Relaxed surfaces of AlTi2O5 (C2/m)

Miller indices refer to the conventional cell with roughly a = 9.7 Å, b = 3.7 Å, c = 9.8 Å, beta = 90.5°. A slab's termination, or an adsorbate's site, needn't be the most stable one. Unless it was free, the lattice is the bulk crystal's, which may come from another functional.

A (101) slab (8 Al, 40 O and 16 Ti atoms), relaxed in r2SCAN:
64
Lattice="3.6588 0 0 0 13.9474 0 0 0 28.3303" pbc="T T F"
O 0 10.625 7.574
O 1.829 12.979 7.716
Ti 1.829 11.177 8.05
Al 0 8.877 8.299
O 1.829 9.097 8.329
O 0 7.09 8.378
Ti 1.829 0.453 8.858
O 1.829 2.559 8.926
O 0 0.829 9.007
Ti 0 2.93 9.499
O 1.829 11.18 9.817
O 0 4.848 9.944
Ti 0 6.716 10.089
O 0 9.007 10.14
Al 1.829 9.228 10.419
O 1.829 7.272 10.708
O 1.829 13.78 10.748
Ti 0 0.399 11.235
O 0 2.274 11.304
Al 1.829 11.884 11.525
O 0 12.267 11.709
Ti 0 4.113 11.791
O 1.829 10.102 11.999
O 1.829 4.334 12.329
O 0 6.231 12.383
Ti 1.829 6.497 12.889
O 0 0.462 13.071
O 1.829 12.207 13.439
O 1.829 8.246 13.649
Al 0 12.599 13.665
Ti 1.829 10.112 13.871
O 0 3.321 14.013
O 0 10.627 14.317
Ti 1.829 3.835 14.459
Al 0 1.348 14.665
O 1.829 5.701 14.682
O 1.829 1.74 14.892
O 0 13.485 15.26
Ti 1.829 7.45 15.441
O 0 7.717 15.947
O 1.829 9.613 16.001
O 1.829 3.846 16.331
Ti 0 9.834 16.54
O 0 1.681 16.621
Al 1.829 2.063 16.805
O 0 11.673 17.026
Ti 0 13.548 17.095
O 1.829 0.168 17.582
O 1.829 6.675 17.623
Al 1.829 4.719 17.911
O 0 4.94 18.19
Ti 0 7.232 18.241
O 0 9.1 18.387
O 1.829 2.767 18.513
Ti 0 11.017 18.831
O 0 13.119 19.323
O 1.829 11.388 19.404
Ti 1.829 13.494 19.473
O 1.829 4.85 20.001
Al 0 5.071 20.031
O 0 6.857 19.953
Ti 1.829 2.77 20.281
O 1.829 0.968 20.614
O 0 3.322 20.756

A (101) slab (16 Al, 80 O and 32 Ti atoms), relaxed in r2SCAN with the first 48 atoms held:
128
Lattice="7.3176 0 0 0 13.9474 0 0 0 28.1584" pbc="T T F"
Ti 1.829 6.487 11.745
Ti 5.488 6.487 11.745
O 0 0.475 11.845
O 3.659 0.475 11.845
O 1.829 12.226 12.113
O 5.488 12.226 12.113
O 1.829 8.29 12.355
O 5.488 8.29 12.355
Al 0 12.611 12.379
Al 3.659 12.611 12.379
Ti 1.829 10.152 12.48
Ti 5.488 10.152 12.48
O 0 3.288 12.901
O 3.659 3.288 12.901
O 0 10.659 12.973
O 3.659 10.659 12.973
Ti 1.829 3.796 13.394
Ti 5.488 3.796 13.394
Al 0 1.336 13.495
Al 3.659 1.336 13.495
O 1.829 5.657 13.519
O 5.488 5.657 13.519
O 1.829 1.722 13.761
O 5.488 1.722 13.761
O 0 13.473 14.029
O 3.659 13.473 14.029
Ti 1.829 7.461 14.129
Ti 5.488 7.461 14.129
O 0 7.677 14.621
O 3.659 7.677 14.621
O 1.829 9.622 14.643
O 5.488 9.622 14.643
Ti 0 9.839 15.135
Ti 3.659 9.839 15.135
O 1.829 3.827 15.235
O 5.488 3.827 15.235
O 0 1.63 15.503
O 3.659 1.63 15.503
O 0 11.642 15.745
O 3.659 11.642 15.745
Al 1.829 2.016 15.769
Al 5.488 2.016 15.769
Ti 0 13.504 15.87
Ti 3.659 13.504 15.87
O 1.829 6.64 16.291
O 5.488 6.64 16.291
O 1.829 0.064 16.363
O 5.488 0.064 16.363
O 7.31 0.278 6.781
Ti 1.584 0.778 7.628
O 1.852 2.704 7.591
Ti 5.752 0.76 7.656
O 5.556 2.679 7.699
O 3.667 0.841 7.835
Ti 3.667 2.958 8.248
Ti 0.066 2.951 8.422
O 6.814 8.421 8.427
O 1.884 10.866 8.43
O 5.484 11.217 8.418
O 3.571 4.866 8.704
O 0.116 4.984 8.741
O 3.914 8.636 8.706
Al 5.489 9.551 8.844
Al 2.289 9.323 9.086
Ti 7.285 6.851 9.192
Ti 3.68 6.696 9.263
O 1.79 13.763 9.339
O 1.833 7.483 9.469
O 5.536 13.935 9.471
O 5.44 6.694 9.666
Al 1.803 11.822 9.93
Ti 3.667 0.347 9.966
Ti 0.042 0.46 10.026
O 3.525 2.303 10.023
Al 5.529 11.891 10.04
O 0.006 2.393 10.202
O 3.657 12.354 10.345
O 0.018 12.314 10.372
Ti 3.649 4.132 10.609
Ti 0 4.232 10.618
O 5.525 10.093 10.636
O 2.004 10.082 10.69
O 5.46 4.335 11.19
O 1.831 4.364 11.192
O 0.018 6.341 11.181
O 3.625 6.275 11.214
Ti 0.014 7.049 16.753
Ti 3.669 7.143 16.836
Al 1.815 4.701 16.878
Al 5.506 4.702 16.881
O 0 5.058 16.915
O 7.24 8.992 16.857
O 3.528 9.056 16.9
O 3.658 5.055 17.152
O 1.803 2.803 17.421
O 5.522 2.8 17.424
Ti 7.278 10.796 17.48
Ti 3.662 10.879 17.527
O 1.764 11.008 18.015
O 5.491 10.961 18.073
O 3.642 13.002 18.221
O 7.285 13.024 18.167
O 0.166 7.108 18.54
O 3.751 7.198 18.627
O 1.784 4.925 18.848
O 5.557 4.945 18.846
Ti 1.783 13.322 18.841
Ti 5.494 13.251 18.925
Ti 1.822 2.898 19.195
Ti 5.512 2.855 19.2
Al 3.686 5.265 19.233
Al 7.316 5.331 19.439
O 1.796 1.022 19.466
O 5.503 0.996 19.489
O 3.596 10.441 19.527
O 3.675 3.338 19.591
O 0.002 3.374 19.736
O 7.278 9.686 19.717
Ti 1.812 10.465 19.872
Ti 5.43 10.327 20.004
Al 0.441 7.871 20.142
O 1.645 12.223 20.321
Al 3.644 7.679 20.421
O 5.576 12.159 20.382
O 2.054 8.582 20.524
O 3.63 6.024 20.806
O 0.038 6.368 20.854
O 4.965 8.823 20.857

A (20-3) slab (16 Al, 80 O and 32 Ti atoms), relaxed in r2SCAN with the first 52 atoms held:
128
Lattice="3.6588 0 0 0 34.3601 0 0 0 25.7432" pbc="T T F"
Ti 0 8.322 11.038
Ti 1.829 25.502 11.038
O 0 13.922 11.077
O 1.829 31.102 11.077
Ti 1.829 13.401 11.21
Ti 0 30.581 11.21
O 0 2.704 11.308
Al 0 4.733 11.346
O 1.829 19.884 11.308
Al 1.829 21.913 11.346
Al 1.829 2.378 11.645
Al 0 19.559 11.645
O 1.829 4.407 11.683
O 0 21.587 11.683
Ti 1.829 10.89 11.781
Ti 0 28.07 11.781
O 0 10.369 11.914
O 1.829 27.55 11.914
Ti 0 15.969 11.954
Ti 1.829 33.149 11.954
O 1.829 0.61 12.224
O 0 17.79 12.224
O 1.829 15.399 12.374
O 0 32.58 12.374
O 0 7.894 12.854
O 1.829 12.504 12.89
O 1.829 25.074 12.854
O 0 29.684 12.89
O 0 4.999 13.37
O 1.829 22.179 13.37
O 1.829 2.608 13.519
O 0 19.789 13.519
Ti 1.829 4.43 13.789
O 1.829 10.029 13.829
Ti 0 21.61 13.789
O 0 27.209 13.829
Ti 0 9.508 13.962
Ti 1.829 26.688 13.962
Al 1.829 0.84 14.098
O 0 15.991 14.06
Al 0 18.02 14.098
O 1.829 33.171 14.06
O 0 0.514 14.435
Al 1.829 15.666 14.397
O 1.829 17.694 14.435
Al 0 32.846 14.397
Ti 0 6.997 14.533
Ti 1.829 24.177 14.533
O 1.829 6.477 14.666
Ti 1.829 12.076 14.706
O 0 23.657 14.666
Ti 0 29.256 14.706
O 0 15.884 7.57
O 1.829 33.065 7.57
O 1.829 10.199 7.924
O 0 27.379 7.924
O 0 12.645 8.005
O 1.829 29.825 8.005
O 0 0.987 8.162
O 1.829 18.167 8.162
Ti 1.829 11.93 8.292
Ti 0 29.11 8.292
O 1.829 6.677 8.424
O 0 23.857 8.424
Ti 1.829 0.298 8.535
Ti 0 17.478 8.535
Al 1.829 8.561 8.701
Al 0 25.741 8.701
Ti 0 14.624 8.847
Ti 1.829 31.804 8.847
Al 0 6.315 8.912
O 0 8.275 8.898
Al 1.829 23.495 8.912
O 1.829 25.455 8.898
O 1.829 14.202 9.137
O 0 31.382 9.137
O 0 4.449 9.179
O 1.829 21.629 9.179
Ti 0 2.619 9.3
Ti 1.829 19.8 9.3
O 1.829 2.04 9.787
O 0 19.22 9.787
O 0 16.317 10.012
O 1.829 33.498 10.012
O 1.829 11.762 10.1
O 0 28.942 10.1
O 1.829 8.868 10.593
O 0 26.048 10.593
O 0 6.431 10.726
O 1.829 23.611 10.726
O 1.829 13.968 15.017
O 0 31.148 15.017
O 0 11.53 15.15
O 1.829 28.711 15.15
O 0 8.636 15.644
O 1.829 25.816 15.644
O 1.829 4.081 15.731
O 0 21.261 15.731
O 1.829 1.178 15.956
O 0 18.358 15.956
Ti 0 0.599 16.443
Ti 1.829 17.779 16.443
O 0 6.196 16.607
O 1.829 15.95 16.564
O 1.829 23.376 16.607
O 0 33.13 16.564
O 1.829 12.123 16.845
Al 1.829 14.084 16.831
O 0 29.303 16.845
Al 0 31.264 16.831
Ti 1.829 5.774 16.896
Ti 0 22.954 16.896
Al 0 11.837 17.042
Al 1.829 29.017 17.042
Ti 1.829 2.92 17.208
Ti 0 20.1 17.208
O 0 13.722 17.319
O 1.829 30.902 17.319
Ti 0 8.469 17.451
Ti 1.829 25.649 17.451
O 0 2.231 17.581
O 1.829 19.411 17.581
O 1.829 7.753 17.738
O 0 24.934 17.738
O 0 10.199 17.82
O 1.829 27.379 17.82
O 1.829 4.514 18.173
O 0 21.694 18.173

A (201) slab (12 Al, 60 O and 24 Ti atoms), relaxed in r2SCAN:
96
Lattice="3.6588 0 0 0 22.2487 0 0 0 29.9088" pbc="T T F"
O 1.829 6.342 7.331
O 1.829 9.964 7.668
Al 1.829 8.082 7.784
O 0 8.282 7.864
Ti 0 10.322 8.287
O 1.829 3.715 8.501
O 0 12.136 8.511
Ti 1.829 5.538 8.869
O 0 5.852 9.597
O 1.829 7.643 9.588
Ti 1.829 2.8 10.034
Al 0 7.757 9.955
O 0 9.757 9.975
Ti 0 13.137 10.031
O 1.829 13.437 10.281
O 0 2.376 10.39
O 0 15.119 10.7
O 1.829 4.514 11.032
Ti 1.829 15.309 11.356
Ti 0 4.304 11.549
O 1.829 19.621 11.468
O 0 11.964 11.639
O 1.829 0.989 11.654
O 0 8.061 11.74
Al 0 9.923 11.82
Al 1.829 21.347 11.924
O 0 21.575 12.016
O 1.829 10.231 12.106
Ti 0 1.395 12.291
Ti 1.829 12.364 12.274
O 1.829 17.015 12.333
O 0 5.779 12.858
O 1.829 14.139 12.883
Ti 1.829 18.776 13.004
O 0 3.116 13.092
Ti 0 7.533 13.532
O 0 9.669 13.74
O 1.829 20.919 13.718
O 0 19.096 13.759
Ti 1.829 15.765 13.875
O 1.829 11.885 14.044
O 0 0.798 14.052
O 1.829 7.91 14.119
Al 1.829 9.973 14.079
Al 0 21.138 14.072
Ti 0 4.534 14.337
O 0 15.815 14.478
O 1.829 4.621 14.894
O 1.829 17.628 15.015
O 0 6.433 15.431
Ti 0 17.715 15.572
Al 0 1.111 15.837
Al 1.829 12.275 15.83
O 1.829 14.339 15.79
O 1.829 10.364 15.864
O 0 21.45 15.857
Ti 1.829 6.484 16.034
O 1.829 1.33 16.191
O 0 3.153 16.15
O 0 12.579 16.169
Ti 0 14.716 16.377
O 0 19.132 16.817
Ti 1.829 3.473 16.904
O 1.829 8.11 17.025
O 0 16.47 17.051
O 1.829 5.234 17.576
Ti 1.829 9.884 17.635
Ti 0 20.853 17.618
O 1.829 12.018 17.803
O 0 0.673 17.893
Al 1.829 0.902 17.985
Al 0 12.325 18.089
O 0 14.188 18.169
O 0 10.284 18.269
O 1.829 21.26 18.255
O 1.829 2.628 18.44
Ti 0 17.945 18.36
Ti 1.829 6.94 18.553
O 1.829 17.735 18.877
O 0 7.129 19.208
O 0 19.873 19.519
O 1.829 8.811 19.628
Ti 0 9.112 19.878
O 0 12.492 19.934
Ti 1.829 19.449 19.874
Al 0 14.492 19.954
O 1.829 14.605 20.321
O 0 16.397 20.312
Ti 1.829 16.711 21.039
O 0 10.113 21.398
O 1.829 18.533 21.408
Ti 0 11.927 21.622
O 0 13.966 22.045
Al 1.829 14.167 22.125
O 1.829 12.285 22.241
O 1.829 15.906 22.578

A (110) slab (12 Al, 60 O and 24 Ti atoms), relaxed in r2SCAN:
96
Lattice="9.9209 0 0 0.2622 10.2089 0 0 0 23.7216" pbc="T T F"
O 5.853 2.432 7.279
O 5.984 7.536 7.279
O 9.307 2.479 7.526
O 9.439 7.584 7.526
O 2.357 1.764 7.706
O 2.488 6.868 7.706
Ti 4.311 1.228 7.871
Ti 7.602 1.602 7.896
Ti 4.442 6.332 7.871
Ti 7.733 6.707 7.896
O 6.196 0.183 8.113
O 6.328 5.287 8.113
Al 0.603 1.141 8.21
Al 0.734 6.245 8.21
O 8.819 0.206 8.284
O 8.95 5.31 8.284
O 3.946 4.501 8.364
O 4.077 9.606 8.364
O 1.293 4.543 8.546
O 1.424 9.647 8.546
Ti 5.67 3.714 8.744
Ti 5.801 8.818 8.744
Al 9.583 3.732 8.914
Al 9.714 8.836 8.914
Ti 2.587 3.213 9.008
Ti 2.718 8.318 9.008
O 7.48 2.769 9.339
O 7.611 7.874 9.339
O 4.355 2.083 9.492
O 4.486 7.187 9.492
O 0.731 2.247 9.628
O 0.863 7.351 9.628
O 5.733 4.027 10.719
O 5.864 9.131 10.719
O 9.338 4.045 10.779
O 9.469 9.149 10.779
O 2.493 3.419 11.041
O 2.624 8.524 11.041
Ti 4.343 2.616 11.34
Ti 7.515 2.944 11.279
Ti 4.474 7.72 11.34
Ti 7.647 8.048 11.279
Al 0.56 2.568 11.438
Al 0.691 7.673 11.438
O 8.789 1.699 11.716
O 8.92 6.804 11.716
O 6.153 1.729 11.771
O 6.284 6.833 11.771
O 1.132 0.923 12.006
O 3.768 0.894 11.95
O 1.263 6.028 12.006
O 3.899 5.998 11.95
Al 9.361 0.054 12.283
Al 9.492 5.159 12.283
Ti 5.578 0.007 12.382
Ti 2.536 4.783 12.443
Ti 5.709 5.111 12.382
Ti 2.668 9.888 12.443
O 7.559 4.308 12.68
O 7.69 9.412 12.68
O 0.714 3.683 12.943
O 0.845 8.787 12.943
O 4.319 3.7 13.002
O 4.45 8.805 13.002
O 9.189 0.376 14.093
O 9.321 5.48 14.093
O 5.566 0.54 14.229
O 5.697 5.644 14.229
O 2.572 4.958 14.383
O 2.703 10.062 14.383
Ti 7.465 4.514 14.714
Ti 7.596 9.618 14.714
Al 0.469 3.996 14.807
Al 0.6 9.1 14.807
Ti 4.382 4.013 14.978
Ti 4.513 9.118 14.978
O 8.759 3.184 15.175
O 8.89 8.289 15.175
O 1.102 2.417 15.438
O 6.106 3.226 15.358
O 1.233 7.521 15.438
O 6.237 8.33 15.358
Al 9.318 1.482 15.512
Al 9.449 6.587 15.512
O 3.724 2.44 15.609
O 3.856 7.544 15.609
Ti 2.319 1.02 15.825
Ti 2.45 6.125 15.825
Ti 5.61 1.395 15.851
Ti 5.741 6.499 15.851
O 7.564 0.859 16.016
O 7.695 5.963 16.016
O 0.613 0.143 16.196
O 0.745 5.248 16.196
O 4.068 0.191 16.442
O 4.199 5.295 16.442
